Relaxed structures from a DFT study of N on O's site in ZrSiO4 (I41/amd)

They can include metastable forms and reference structures, such as a clean host or a free molecule. Learned potentials proposed many of the starting structures, and made any amorphous part.

A periodic cell (NO119Si30Zr30, net moment 1 μB), relaxed in HSE06:
180
Lattice="-9.9233 3.3078 -8.9489 3.3078 9.9233 8.9489 9.9233 -3.3078 -8.9489" pbc="T T T"
O 0.015 1.215 -16.001
Si 0.013 -0.001 -14.929
O 1.215 3.308 -14.497
O 1.236 0 -13.86
Zr 3.325 0 -13.426
Si -0.001 3.308 -13.425
O -3.298 2.081 -12.989
O 3.312 2.092 -13.006
O 0 2.091 -12.354
O -0.005 4.52 -12.349
Zr 0.053 0 -11.956
Si -3.308 3.306 -11.926
Si 3.308 3.307 -11.932
O 2.125 0 -11.518
O 4.544 0 -11.509
O 2.083 6.613 -11.513
O -4.525 3.312 -10.858
O -2.095 3.297 -10.851
O 2.092 3.306 -10.86
O 4.521 3.306 -10.856
Si 3.33 0 -10.437
Zr -6.617 3.307 -10.439
Zr 0.002 3.304 -10.439
Si 3.297 6.613 -10.44
O 6.622 -1.215 -10.02
O 0.026 1.22 -10.024
O 6.619 1.216 -10.02
O -0.005 5.399 -10.021
O 3.315 1.215 -9.364
O -3.31 5.402 -9.365
O 3.302 5.399 -9.366
O 3.301 7.829 -9.37
O -3.364 1.223 -9.346
Si -0.002 0 -8.958
Si 6.617 0 -8.947
Zr -3.31 3.313 -8.942
Zr 3.307 3.307 -8.948
Si -0.004 6.614 -8.949
O -7.828 3.311 -8.532
O -5.399 3.313 -8.531
O -1.215 3.304 -8.529
O 1.216 3.312 -8.529
O 5.397 3.304 -8.528
O 1.209 0 -7.873
O 5.402 0.002 -7.874
O 7.832 0.002 -7.874
O -1.218 6.613 -7.874
O 1.212 6.613 -7.876
O 5.392 6.615 -7.869
Zr 3.306 -0.001 -7.456
Si -6.613 3.309 -7.458
Si 0.001 3.308 -7.457
Si 6.612 3.305 -7.454
Zr -3.308 6.619 -7.456
Zr 3.304 6.615 -7.458
O 3.322 8.706 -7.052
O -3.303 2.095 -7.032
O 3.307 2.091 -7.037
O -3.303 4.526 -7.037
O 3.308 4.522 -7.039
O 6.617 -2.089 -6.392
O 0.001 2.094 -6.383
O 6.613 2.09 -6.38
O -6.607 4.525 -6.385
O 0 4.524 -6.383
O 6.613 4.52 -6.38
O 0 8.704 -6.392
Zr 0 0.001 -5.971
Zr 6.617 -0.002 -5.967
Si -3.3 3.311 -5.963
Si 3.308 3.307 -5.965
Zr -6.615 6.616 -5.966
Zr 0 6.616 -5.967
Zr 6.611 6.615 -5.964
O 2.092 0.001 -5.549
O 4.524 -0.006 -5.544
O 8.708 -0.003 -5.55
O -4.521 6.616 -5.548
O -2.09 6.622 -5.543
O 2.09 6.617 -5.55
O 4.521 6.615 -5.546
O -4.514 3.31 -4.891
O -2.086 3.312 -4.89
O 2.093 3.31 -4.892
O 4.522 3.307 -4.891
O 8.704 3.304 -4.89
O -2.105 9.924 -4.889
O 2.106 9.923 -4.921
Si 3.306 0 -4.473
Zr 0.004 3.309 -4.474
Zr 6.613 3.306 -4.472
Si -3.308 6.617 -4.472
Si 3.304 6.614 -4.475
Zr -0.002 9.923 -4.486
O 0.001 1.217 -4.058
O 6.617 1.209 -4.055
O 0.002 5.407 -4.056
O 6.615 5.4 -4.055
O -6.617 7.83 -4.057
O 6.619 7.83 -4.057
O 0.008 7.842 -4.04
O -3.304 1.216 -3.4
O 3.307 1.217 -3.402
O -3.306 5.401 -3.4
O 3.303 5.401 -3.4
O 9.922 5.399 -3.4
O -3.316 7.83 -3.397
O 3.306 7.832 -3.405
Si 0 0.001 -2.986
Zr -3.298 3.309 -2.98
Zr 3.308 3.308 -2.982
Zr 9.918 3.306 -2.981
Si -0.001 6.617 -2.977
Si 6.617 6.616 -2.983
Zr -3.33 9.924 -2.985
O -1.21 3.311 -2.565
O 1.218 3.311 -2.565
O 5.399 3.308 -2.564
O 7.827 3.306 -2.564
O -5.415 9.922 -2.567
N 1.224 9.924 -2.565
O -1.271 9.924 -2.547
O 1.214 0.001 -1.911
O -1.218 6.612 -1.907
O 1.213 6.626 -1.902
O 5.401 6.617 -1.909
O 7.832 6.616 -1.91
Si 0.004 3.309 -1.491
Si 6.613 3.309 -1.49
Zr -3.31 6.617 -1.489
Zr 3.309 6.619 -1.489
Zr 9.924 6.615 -1.491
Si -0.078 9.924 -1.456
O 3.308 2.094 -1.074
O 3.308 4.525 -1.073
O 9.919 4.522 -1.073
O -3.326 8.706 -1.066
O 3.333 8.704 -1.076
O -3.325 11.14 -1.066
O 0.001 2.093 -0.421
O 0.003 4.523 -0.417
O 6.616 4.524 -0.418
O -0.055 8.701 -0.397
O 6.625 8.708 -0.416
Zr 0.003 -0.001 -0.006
Si 3.309 3.309 0
Zr -0.005 6.612 0.008
Zr 6.616 6.616 0.001
Si -3.319 9.923 0.004
O -2.096 6.611 0.422
O 2.09 6.62 0.418
O 4.522 6.612 0.42
O 8.709 6.616 0.416
O 11.141 6.614 0.416
O 2.094 3.308 1.074
O 4.524 3.31 1.074
O -2.105 9.922 1.082
O 2.084 9.925 1.06
Zr 0.002 3.305 1.49
Si 3.306 6.616 1.491
Si 9.926 6.615 1.489
Zr -0.008 9.924 1.506
O -0.002 5.399 1.911
O 6.614 5.402 1.909
O -0.001 7.829 1.918
O 6.611 7.831 1.908
O 3.302 5.401 2.565
O 3.302 7.832 2.564
O -3.3 12.017 2.564
Si -0.004 6.612 2.986
Si 6.609 6.617 2.983
O -1.215 9.923 3.404
O 1.215 9.923 3.401
O 1.211 6.611 4.059
O 5.389 6.616 4.051
Zr 3.3 6.616 4.473
Si 0.001 9.923 4.478
O 3.306 8.709 4.89
O 6.607 8.71 5.551
O 2.092 9.923 7.037

A periodic cell (NO119Si30Zr30, charge -1), relaxed in HSE06:
180
Lattice="-9.9233 3.3078 -8.9489 3.3078 9.9233 8.9489 9.9233 -3.3078 -8.9489" pbc="T T T"
O -0.009 1.209 -15.994
O 1.197 3.291 -14.497
O 1.209 -0.005 -13.842
Zr 3.307 0.021 -13.439
Si -0.007 3.306 -13.421
O -3.309 2.093 -13.005
O 3.309 2.069 -12.971
O -0.008 2.092 -12.346
O -0.001 4.52 -12.345
Zr 0.002 0.001 -11.932
Si -3.309 3.308 -11.932
Si 3.309 3.279 -11.904
O 2.091 -0.003 -11.511
O 4.528 -0.005 -11.509
O 2.077 6.604 -11.498
O -4.523 3.312 -10.858
O -2.095 3.306 -10.858
O 2.091 3.284 -10.832
O 4.527 3.284 -10.832
Si 3.307 6.606 -10.451
Si 3.309 -0.001 -10.442
Zr -6.618 3.31 -10.441
Zr 0 3.31 -10.436
O 6.621 -1.216 -10.021
O -0.002 1.223 -10.024
O 6.62 1.214 -10.018
O -0.009 5.398 -10.015
O -3.314 1.218 -9.37
O 3.313 1.21 -9.363
O -3.299 5.399 -9.37
O 3.307 5.395 -9.363
O 3.307 7.822 -9.368
Si -0.001 0.008 -8.95
Si 6.621 -0.001 -8.946
Zr -3.311 3.311 -8.949
Zr 3.309 3.305 -8.939
Si -0.006 6.615 -8.947
O -7.832 3.307 -8.536
O -5.403 3.31 -8.535
O -1.217 3.304 -8.529
O 1.214 3.309 -8.521
O 5.404 3.309 -8.522
O 1.219 0.019 -7.885
O 5.403 -0.001 -7.876
O 7.835 0 -7.873
O -1.219 6.618 -7.872
O 1.212 6.614 -7.877
O 5.4 6.612 -7.877
Zr 3.305 -0.002 -7.46
Si -6.618 3.315 -7.456
Si -0.004 3.306 -7.453
Si 6.621 3.309 -7.454
Zr -3.322 6.618 -7.451
Zr 3.307 6.614 -7.464
O -3.312 2.093 -7.04
O 3.312 2.093 -7.036
O -3.3 4.521 -7.042
O 3.307 4.523 -7.034
O 3.307 8.705 -7.042
O 6.619 -2.092 -6.387
O -0.003 2.095 -6.377
O 6.614 2.092 -6.383
O -6.617 4.513 -6.378
O -0.004 4.524 -6.383
O 6.617 4.525 -6.382
O 0.005 8.708 -6.387
Zr 6.617 0.001 -5.968
Si -3.307 3.308 -5.967
Si 3.308 3.308 -5.962
Zr -0.001 6.615 -5.968
Zr 6.615 6.621 -5.966
Zr -6.615 6.706 -5.953
Si 3.305 9.921 -5.969
O 2.099 0.005 -5.551
O 4.526 0 -5.548
O 8.698 0.002 -5.541
O -4.505 6.6 -5.546
O -2.082 6.618 -5.54
O 2.092 6.615 -5.549
O 4.522 6.616 -5.549
O -4.518 3.305 -4.891
O -2.092 3.308 -4.893
O 2.092 3.308 -4.891
O 4.524 3.309 -4.89
O 8.692 3.303 -4.902
O -2.075 9.919 -4.903
O 2.09 9.923 -4.895
Si 3.311 0.003 -4.475
Zr -0.001 3.3 -4.473
Zr 6.618 3.311 -4.471
Si -3.301 6.613 -4.47
Si 3.307 6.616 -4.475
Zr -0.001 9.923 -4.474
O 6.612 1.216 -4.055
O -0.001 5.398 -4.058
O 6.618 5.404 -4.058
O 0.002 7.83 -4.058
O 6.618 7.836 -4.063
O -0.001 1.216 -4.047
O -6.616 7.818 -3.988
O -3.305 1.218 -3.401
O 3.307 1.22 -3.405
O -3.299 5.399 -3.394
O 3.308 5.399 -3.404
O 9.909 5.408 -3.396
O -3.306 7.828 -3.396
O 3.305 7.832 -3.404
Zr -3.31 3.309 -2.981
Zr 3.308 3.312 -2.977
Zr 9.935 3.311 -2.985
Si -0.001 6.613 -2.986
Si 6.618 6.624 -2.988
Zr -3.32 9.927 -2.985
O -1.216 3.309 -2.565
O 1.214 3.308 -2.564
O 5.402 3.309 -2.563
O 7.831 3.311 -2.567
O -1.216 9.923 -2.568
O 1.214 9.926 -2.566
O -5.386 9.912 -2.55
O 1.213 -0.011 -1.915
O -1.213 6.615 -1.909
O 1.216 6.614 -1.918
O 5.401 6.619 -1.92
O 7.83 6.623 -1.911
Si -0.001 3.305 -1.491
Si 6.619 3.309 -1.491
Zr -3.304 6.617 -1.484
Zr 3.309 6.623 -1.484
Zr 9.921 6.614 -1.491
Si -0.003 9.925 -1.494
O 3.306 2.094 -1.084
O 3.308 4.522 -1.073
O 9.917 4.524 -1.069
O -3.301 8.705 -1.068
O 3.306 8.723 -1.083
O -3.304 11.14 -1.071
O -0.008 2.086 -0.424
O 0 4.521 -0.419
O 6.618 4.526 -0.42
O -0.002 8.711 -0.421
O 6.617 8.708 -0.419
Si 3.308 3.304 0.002
Zr 0.016 6.615 -0.002
Zr 6.601 6.617 -0.003
Si -3.306 9.923 0
O -2.089 6.615 0.42
O 2.097 6.648 0.388
O 4.52 6.648 0.387
O 8.707 6.618 0.418
O 11.138 6.613 0.415
O 2.078 3.283 1.051
O 4.538 3.283 1.051
O -2.092 9.923 1.074
O 2.087 9.942 1.064
Zr 0.015 3.306 1.496
Si 3.308 6.603 1.496
Si 9.923 6.615 1.489
Zr 0.002 9.923 1.49
O 0.002 5.403 1.909
O 6.615 5.404 1.909
O -0.004 7.833 1.906
O 6.621 7.833 1.906
O 3.308 7.882 2.516
N 3.308 5.388 2.615
O -3.31 12.007 2.552
Si -0.006 6.619 2.983
Si 6.622 6.62 2.983
Zr 3.308 9.909 2.986
O -1.217 9.925 3.401
O 1.209 9.929 3.399
O 1.182 6.652 4.079
O 5.434 6.653 4.079
Zr 3.308 6.559 4.401
Si -0.003 9.926 4.475
O 3.307 8.705 4.872
O 6.628 8.717 5.553
Si 3.306 9.905 5.955
O 2.092 9.91 7.035
Zr 3.308 9.917 8.941

A periodic cell (NO119Si30Zr30, net moment 1 μB), relaxed in DD-r2SCAN (25.7% exact exchange):
180
Lattice="-9.8774 3.2925 -8.9279 3.2925 9.8774 8.9279 9.8774 -3.2925 -8.9279" pbc="T T T"
O 0.014 1.211 -15.958
Si 0.013 -0.001 -14.894
O 1.21 3.291 -14.458
O 1.231 0 -13.832
Zr 3.311 0 -13.395
Si -0.002 3.293 -13.394
O -3.283 2.071 -12.955
O 3.298 2.081 -12.97
O -0.001 2.08 -12.331
O -0.005 4.5 -12.325
Zr 0.056 0 -11.928
Si -3.293 3.291 -11.899
Si 3.293 3.292 -11.904
O 2.115 0.001 -11.487
O 4.524 -0.001 -11.477
O 2.071 6.583 -11.481
O -4.506 3.296 -10.838
O -2.084 3.281 -10.831
O 2.081 3.29 -10.839
O 4.501 3.292 -10.836
Si 3.315 0 -10.412
Zr -6.586 3.292 -10.415
Zr 0.002 3.289 -10.414
Si 3.281 6.583 -10.416
O 6.592 -1.211 -9.991
O 0.028 1.215 -9.996
O 6.588 1.211 -9.992
O -0.005 5.372 -9.993
O 3.286 7.794 -9.353
O -3.35 1.218 -9.329
O 3.301 1.21 -9.347
O -3.295 5.376 -9.349
O 3.286 5.373 -9.35
Si 0 0 -8.937
Si 6.587 0 -8.926
Zr -3.295 3.298 -8.922
Zr 3.292 3.292 -8.927
Si -0.004 6.583 -8.928
O -7.793 3.296 -8.507
O -5.373 3.297 -8.506
O -1.211 3.289 -8.505
O 1.212 3.296 -8.504
O 5.371 3.29 -8.503
O 1.205 0.001 -7.859
O 5.375 0 -7.861
O 7.797 0.003 -7.861
O -1.213 6.582 -7.86
O 1.207 6.583 -7.863
O 5.365 6.583 -7.856
Zr 3.29 -0.001 -7.439
Si -6.583 3.294 -7.44
Si 0 3.293 -7.439
Si 6.581 3.29 -7.437
Zr -3.293 6.589 -7.438
Zr 3.288 6.585 -7.441
O -3.287 2.084 -7.011
O 3.292 2.08 -7.016
O -3.289 4.506 -7.016
O 3.292 4.502 -7.017
O 3.308 8.665 -7.03
O 6.586 -2.079 -6.382
O 0 2.083 -6.374
O 6.581 2.079 -6.371
O -6.576 4.505 -6.375
O 0 4.504 -6.373
O 6.583 4.5 -6.371
O -0.002 8.662 -6.382
Zr -0.001 0 -5.957
Zr 6.586 -0.002 -5.953
Si 3.293 3.292 -5.952
Zr -6.585 6.586 -5.952
Zr -0.001 6.586 -5.953
Zr 6.58 6.584 -5.951
Si -3.284 3.296 -5.95
O 2.081 0.001 -5.531
O 4.504 -0.006 -5.526
O 8.666 -0.002 -5.532
O -4.502 6.586 -5.53
O -2.08 6.59 -5.525
O 2.079 6.587 -5.532
O 4.501 6.583 -5.527
O -4.494 3.294 -4.885
O -2.075 3.298 -4.884
O 2.082 3.293 -4.886
O 4.502 3.293 -4.885
O 8.663 3.288 -4.884
O -2.094 9.879 -4.884
O 2.094 9.876 -4.915
Si 3.29 0 -4.463
Zr 0.004 3.294 -4.464
Zr 6.582 3.291 -4.462
Si -3.293 6.586 -4.462
Si 3.289 6.583 -4.465
Zr -0.002 9.877 -4.475
O 0 1.212 -4.044
O 6.586 1.205 -4.041
O 0.004 5.38 -4.041
O 6.585 5.373 -4.041
O -6.587 7.795 -4.042
O 0.006 7.806 -4.026
O 6.587 7.795 -4.043
O -3.288 1.211 -3.397
O 3.292 1.212 -3.399
O -3.292 5.374 -3.397
O 3.286 5.375 -3.397
O 9.876 5.373 -3.398
O -3.3 7.795 -3.395
O 3.291 7.796 -3.402
Si -0.001 0.001 -2.979
Zr -3.282 3.294 -2.974
Zr 3.293 3.293 -2.975
Zr 9.872 3.29 -2.974
Si -0.001 6.586 -2.971
Si 6.586 6.585 -2.976
Zr -3.316 9.878 -2.979
O -1.205 3.296 -2.554
O 1.213 3.294 -2.554
O 5.373 3.294 -2.553
O 7.792 3.29 -2.553
O -5.389 9.875 -2.556
N 1.22 9.876 -2.551
O -1.268 9.878 -2.536
O 1.209 0.002 -1.912
O -1.214 6.58 -1.908
O 1.208 6.598 -1.903
O 5.375 6.585 -1.91
O 7.797 6.586 -1.911
Si 0.004 3.293 -1.488
Si 6.583 3.293 -1.487
Zr -3.295 6.586 -1.485
Zr 3.294 6.588 -1.486
Zr 9.878 6.585 -1.487
Si -0.082 9.878 -1.452
O 3.293 2.083 -1.066
O 3.291 4.505 -1.065
O 9.872 4.502 -1.065
O -3.31 8.664 -1.058
O 3.322 8.662 -1.068
O -3.311 11.09 -1.058
O 0 2.082 -0.425
O 0.004 4.503 -0.421
O 6.586 4.504 -0.422
O -0.059 8.66 -0.401
O 6.593 8.667 -0.42
Zr 0.003 -0.001 -0.006
Si 3.293 3.294 0
Zr -0.005 6.581 0.007
Zr 6.585 6.585 0
Si -3.305 9.877 0.004
O -2.086 6.579 0.426
O 2.079 6.591 0.422
O 4.502 6.58 0.424
O 8.667 6.586 0.42
O 11.09 6.582 0.42
O 2.083 3.292 1.066
O 4.504 3.296 1.066
O -2.095 9.877 1.074
O 2.072 9.877 1.05
Zr 0.001 3.29 1.486
Si 3.29 6.586 1.488
Si 9.879 6.584 1.485
Zr -0.009 9.878 1.502
O -0.001 5.373 1.912
O 6.584 5.375 1.909
O -0.002 7.794 1.918
O 6.579 7.796 1.909
O 3.285 5.375 2.553
O 3.287 7.797 2.553
O -3.286 11.96 2.552
Si -0.004 6.582 2.979
Si 6.579 6.586 2.976
O -1.211 9.878 3.401
O 1.21 9.876 3.398
O 1.206 6.581 4.045
O 5.362 6.584 4.036
Zr 3.284 6.585 4.463
Si 0.001 9.877 4.467
O 3.291 8.667 4.884
O 6.575 8.669 5.532
O 2.081 9.876 7.015

A periodic cell (NO119Si30Zr30, charge -1), relaxed in DD-r2SCAN (25.7% exact exchange):
180
Lattice="-9.8774 3.2925 -8.9279 3.2925 9.8774 8.9279 9.8774 -3.2925 -8.9279" pbc="T T T"
O -0.01 1.205 -15.951
O 1.193 3.273 -14.457
O 1.205 -0.005 -13.815
Zr 3.291 0.02 -13.407
Si -0.007 3.29 -13.389
O -3.295 2.083 -12.969
O 3.293 2.059 -12.935
O -0.009 2.081 -12.321
O 0 4.501 -12.322
Zr 0.002 0.001 -11.903
Si -3.294 3.293 -11.903
Si 3.294 3.265 -11.876
O 2.08 -0.003 -11.479
O 4.508 -0.006 -11.477
O 2.067 6.574 -11.467
O -4.504 3.297 -10.838
O -2.084 3.291 -10.838
O 2.08 3.269 -10.811
O 4.507 3.269 -10.811
Si 3.294 -0.001 -10.418
Zr -6.588 3.294 -10.417
Zr -0.001 3.294 -10.412
Si 3.292 6.576 -10.427
O 6.59 -1.211 -9.992
O -0.002 1.218 -9.995
O 6.589 1.21 -9.989
O -0.01 5.372 -9.987
O -3.299 1.214 -9.353
O -3.283 5.373 -9.353
O 3.291 7.787 -9.351
O 3.297 1.206 -9.346
O 3.292 5.369 -9.347
Si -0.001 0.008 -8.929
Si 6.59 -0.001 -8.925
Zr -3.296 3.296 -8.928
Zr 3.293 3.29 -8.919
Si -0.007 6.585 -8.926
O -7.797 3.292 -8.511
O -5.377 3.296 -8.51
O -1.213 3.289 -8.504
O 1.209 3.293 -8.495
O 5.377 3.294 -8.497
O 1.215 0.019 -7.871
O 5.377 -0.001 -7.862
O 7.799 0 -7.859
O -1.215 6.587 -7.858
O 1.207 6.583 -7.863
O 5.374 6.582 -7.864
Zr 3.29 -0.002 -7.442
Si -6.588 3.3 -7.438
Si -0.004 3.291 -7.435
Si 6.59 3.294 -7.436
Zr -3.307 6.587 -7.433
Zr 3.291 6.583 -7.447
O -3.298 2.082 -7.018
O 3.296 2.083 -7.014
O -3.284 4.501 -7.02
O 3.292 4.504 -7.012
O 3.292 8.663 -7.02
O 6.588 -2.081 -6.377
O -0.003 2.084 -6.367
O 6.583 2.082 -6.373
O -6.587 4.494 -6.368
O -0.004 4.504 -6.373
O 6.586 4.505 -6.372
O 0.005 8.666 -6.377
Zr 6.586 0.001 -5.953
Si -3.292 3.293 -5.952
Zr -0.002 6.584 -5.953
Zr 6.584 6.591 -5.953
Si 3.29 9.875 -5.955
Si 3.293 3.293 -5.948
Zr -6.585 6.671 -5.939
O 2.088 0.005 -5.533
O 4.506 0.001 -5.53
O 8.656 0.002 -5.523
O -4.486 6.566 -5.528
O -2.072 6.588 -5.522
O 2.081 6.584 -5.531
O 4.502 6.585 -5.531
O -4.499 3.29 -4.884
O -2.081 3.292 -4.887
O 2.081 3.293 -4.885
O 4.503 3.294 -4.884
O 8.651 3.287 -4.895
O -2.065 9.873 -4.896
O 2.079 9.877 -4.889
Si 3.295 0.003 -4.465
Zr -0.001 3.285 -4.462
Zr 6.586 3.295 -4.461
Si -3.286 6.583 -4.46
Si 3.291 6.585 -4.464
Zr -0.001 9.877 -4.463
O -0.002 1.211 -4.032
O 6.581 1.212 -4.04
O -0.001 5.372 -4.043
O 6.587 5.378 -4.043
O -6.585 7.783 -3.973
O 0.002 7.795 -4.043
O 6.587 7.801 -4.049
O -3.29 1.214 -3.398
O 3.292 1.216 -3.402
O -3.284 5.373 -3.391
O 3.292 5.373 -3.401
O 9.862 5.383 -3.393
O -3.292 7.793 -3.393
O 3.289 7.797 -3.401
Zr -3.295 3.294 -2.974
Zr 3.292 3.296 -2.97
Zr 9.889 3.296 -2.978
Si -0.001 6.583 -2.979
Si 6.587 6.593 -2.981
Zr -3.305 9.882 -2.978
O -1.212 3.294 -2.554
O 1.209 3.293 -2.553
O 5.376 3.294 -2.551
O 7.796 3.296 -2.556
O -1.212 9.877 -2.557
O 1.209 9.88 -2.554
O -5.361 9.867 -2.539
O 1.208 -0.012 -1.916
O -1.209 6.584 -1.91
O 1.211 6.583 -1.919
O 5.375 6.588 -1.921
O 7.794 6.593 -1.912
Si -0.002 3.29 -1.487
Si 6.589 3.294 -1.487
Zr -3.289 6.586 -1.481
Zr 3.293 6.592 -1.48
Zr 9.875 6.584 -1.488
Si -0.004 9.879 -1.49
O 3.291 2.082 -1.077
O 3.293 4.502 -1.065
O 9.87 4.505 -1.062
O -3.286 8.664 -1.06
O 3.29 8.682 -1.076
O -3.289 11.09 -1.063
O -0.01 2.075 -0.429
O -0.001 4.501 -0.423
O 6.587 4.506 -0.424
O -0.002 8.669 -0.425
O 6.586 8.667 -0.423
Si 3.292 3.288 0.002
Zr 0.016 6.584 -0.001
Zr 6.571 6.586 -0.002
Si -3.291 9.878 0
O -2.078 6.584 0.425
O 2.086 6.619 0.392
O 4.5 6.619 0.391
O 8.665 6.587 0.422
O 11.087 6.582 0.419
O 2.067 3.264 1.043
O 4.518 3.264 1.043
O -2.081 9.877 1.066
O 2.076 9.897 1.057
Zr 0.015 3.291 1.493
Si 3.293 6.573 1.492
Si 9.876 6.585 1.486
Zr 0.002 9.877 1.487
O 0.002 5.377 1.91
O 6.583 5.378 1.911
O -0.005 7.798 1.907
O 6.59 7.798 1.907
O 3.293 7.848 2.505
O -3.295 11.952 2.541
N 3.293 5.363 2.603
Si -0.006 6.589 2.976
Si 6.591 6.589 2.977
Zr 3.292 9.864 2.979
O -1.213 9.879 3.398
O 1.204 9.883 3.396
O 1.177 6.624 4.066
O 5.408 6.624 4.066
Zr 3.292 6.53 4.391
Si -0.003 9.88 4.464
O 3.291 8.663 4.865
O 6.599 8.676 5.535
Si 3.29 9.858 5.941
O 2.08 9.863 7.013
Zr 3.292 9.871 8.92

A periodic cell (NO119Si30Zr30, net moment 1 μB), relaxed in r2SCAN:
180
Lattice="-9.9343 3.3114 -8.9818 3.3114 9.9343 8.9818 9.9343 -3.3114 -8.9818" pbc="T T T"
O 0.015 1.219 -16.056
Si 0.014 -0.001 -14.985
O 1.218 3.311 -14.546
O 1.239 -0.001 -13.916
Zr 3.328 0 -13.475
Si -0.002 3.312 -13.475
O -3.302 2.083 -13.031
O 3.316 2.093 -13.049
O -0.002 2.091 -12.405
O -0.005 4.528 -12.399
Zr 0.049 0 -12.001
Si -3.312 3.311 -11.97
Si 3.311 3.311 -11.976
O 2.124 0 -11.556
O 2.083 6.62 -11.551
O 4.55 0 -11.547
O -4.533 3.316 -10.902
O -2.095 3.303 -10.895
O 2.092 3.31 -10.905
O 4.528 3.309 -10.901
Si 3.333 0 -10.475
Zr -6.624 3.311 -10.478
Zr 0.001 3.308 -10.477
Si 3.3 6.62 -10.479
O 6.629 -1.219 -10.052
O 0.025 1.223 -10.057
O 6.626 1.219 -10.053
O -0.005 5.402 -10.054
O -3.366 1.226 -9.387
O 3.318 1.218 -9.403
O -3.314 5.406 -9.404
O 3.306 5.402 -9.406
O 3.305 7.839 -9.409
Si -0.002 0 -8.991
Si 6.624 0 -8.98
Zr -3.314 3.317 -8.976
Zr 3.311 3.311 -8.981
Si -0.004 6.621 -8.982
O -7.838 3.314 -8.559
O -5.403 3.316 -8.558
O -1.219 3.307 -8.556
O 1.219 3.315 -8.556
O 5.401 3.308 -8.554
O 1.213 0 -7.907
O 5.405 0.002 -7.907
O 7.843 0.002 -7.908
O -1.221 6.621 -7.907
O 1.215 6.62 -7.91
O 5.396 6.621 -7.903
Zr 3.309 -0.001 -7.484
Si -6.621 3.313 -7.485
Si 0 3.312 -7.484
Si 6.619 3.309 -7.482
Zr -3.312 6.627 -7.483
Zr 3.308 6.622 -7.486
O -3.307 2.095 -7.054
O 3.31 2.091 -7.059
O -3.307 4.533 -7.058
O 3.312 4.529 -7.06
O 3.327 8.714 -7.074
O 6.624 -2.089 -6.419
O 0.001 2.094 -6.412
O 6.62 2.09 -6.409
O -6.615 4.532 -6.413
O 0 4.531 -6.412
O 6.62 4.527 -6.409
O 0 8.711 -6.419
Zr 0 0 -5.993
Zr 6.624 -0.002 -5.989
Si -3.304 3.315 -5.986
Si 3.311 3.311 -5.988
Zr -6.622 6.623 -5.988
Zr 0 6.624 -5.989
Zr 6.618 6.622 -5.987
O 2.092 0.001 -5.565
O 4.531 -0.006 -5.56
O 8.715 -0.003 -5.566
O -4.528 6.623 -5.564
O -2.09 6.629 -5.558
O 2.09 6.624 -5.566
O 4.528 6.622 -5.561
O -4.522 3.314 -4.914
O -2.086 3.315 -4.914
O 2.093 3.313 -4.915
O 4.529 3.311 -4.914
O 8.712 3.308 -4.913
O -2.105 9.935 -4.911
O 2.105 9.933 -4.946
Si 3.31 0 -4.49
Zr 0.004 3.313 -4.491
Zr 6.62 3.31 -4.489
Si -3.312 6.624 -4.489
Si 3.308 6.621 -4.492
Zr 0 9.934 -4.5
O 0.001 1.22 -4.069
O 6.624 1.213 -4.066
O 0.002 5.41 -4.066
O 6.622 5.403 -4.065
O -6.624 7.84 -4.067
O 6.626 7.841 -4.067
O 0.008 7.852 -4.049
O -3.308 1.219 -3.417
O 3.31 1.22 -3.419
O -3.31 5.404 -3.418
O 3.307 5.405 -3.417
O 9.933 5.403 -3.417
O -3.32 7.84 -3.415
O 3.308 7.842 -3.422
Si -0.001 0.001 -2.997
Zr -3.302 3.313 -2.992
Zr 3.312 3.312 -2.993
Zr 9.929 3.31 -2.992
Si -0.001 6.623 -2.988
Si 6.624 6.623 -2.994
Zr -3.334 9.935 -2.997
O -1.214 3.314 -2.57
O 1.221 3.314 -2.57
O 5.403 3.312 -2.569
O 7.838 3.31 -2.569
O -5.419 9.933 -2.572
O -1.275 9.934 -2.551
N 1.226 9.935 -2.573
O 1.217 0.001 -1.923
O -1.222 6.618 -1.919
O 1.216 6.631 -1.914
O 5.405 6.624 -1.921
O 7.842 6.624 -1.921
Si 0.003 3.312 -1.497
Si 6.62 3.313 -1.495
Zr -3.314 6.624 -1.494
Zr 3.313 6.626 -1.495
Zr 9.935 6.623 -1.496
Si -0.075 9.935 -1.464
O 3.311 2.094 -1.073
O 3.311 4.531 -1.072
O 9.93 4.529 -1.072
O -3.33 8.713 -1.065
O 3.336 8.711 -1.075
O -3.329 11.155 -1.066
O 0.001 2.093 -0.428
O 0.002 4.529 -0.423
O 6.623 4.531 -0.424
O -0.054 8.709 -0.405
O 6.632 8.716 -0.422
Zr 0.003 -0.001 -0.006
Si 3.312 3.312 0
Zr -0.005 6.618 0.007
Zr 6.623 6.624 0.001
Si -3.323 9.934 0.004
O -2.097 6.619 0.428
O 2.091 6.627 0.424
O 4.529 6.619 0.426
O 8.717 6.623 0.423
O 11.155 6.621 0.422
O 2.094 3.312 1.073
O 4.531 3.313 1.073
O -2.105 9.933 1.081
O 2.083 9.935 1.059
Zr 0.001 3.308 1.495
Si 3.309 6.623 1.497
Si 9.937 6.622 1.495
Zr -0.008 9.935 1.51
O -0.002 5.403 1.923
O 6.622 5.406 1.921
O -0.001 7.84 1.929
O 6.619 7.842 1.92
O 3.306 5.405 2.569
O 3.305 7.842 2.569
O -3.304 12.028 2.568
Si -0.004 6.62 2.997
Si 6.618 6.624 2.995
O -1.218 9.934 3.421
O 1.218 9.934 3.418
O 1.214 6.619 4.069
O 5.392 6.623 4.061
Zr 3.304 6.623 4.49
Si 0.001 9.934 4.494
O 3.309 8.716 4.913
O 6.614 8.718 5.566
O 2.092 9.934 7.058
